Relaxed surfaces of ZrBaSb2 (I-42d)

Miller indices refer to the conventional cell with roughly a = 8.2 Å, c = 8.2 Å. A slab's termination, or an adsorbate's site, needn't be the most stable one. Unless it was free, the lattice is the bulk crystal's, which may come from another functional.

A (001) slab (6 Ba, 12 Sb and 6 Zr atoms), relaxed in r2SCAN+rVV10 with the first 10 atoms held:
24
Lattice="8.178 0 0 0 8.178 0 0 0 29.2859" pbc="T T F"
Sb 2.543 2.045 12.395
Sb 5.635 6.134 12.395
Zr 4.089 0 13.519
Ba 0 4.089 13.519
Sb 6.134 1.546 14.643
Sb 2.045 6.632 14.643
Zr 0 0 15.767
Ba 4.089 4.089 15.767
Sb 1.546 2.045 16.891
Sb 6.632 6.134 16.891
Sb 4.661 5.151 8.348
Ba 3.85 0.051 9.51
Zr 6.77 4.75 10.042
Sb 1.299 5.582 10.202
Sb 5.978 2.293 10.955
Zr 3.695 4.374 11.008
Ba 0 0.032 11.872
Ba 4.089 0.032 17.413
Sb 6.289 2.293 18.33
Zr 0.394 4.374 18.277
Sb 2.79 5.582 19.084
Zr 5.497 4.75 19.244
Ba 0.239 0.051 19.776
Sb 7.606 5.151 20.938
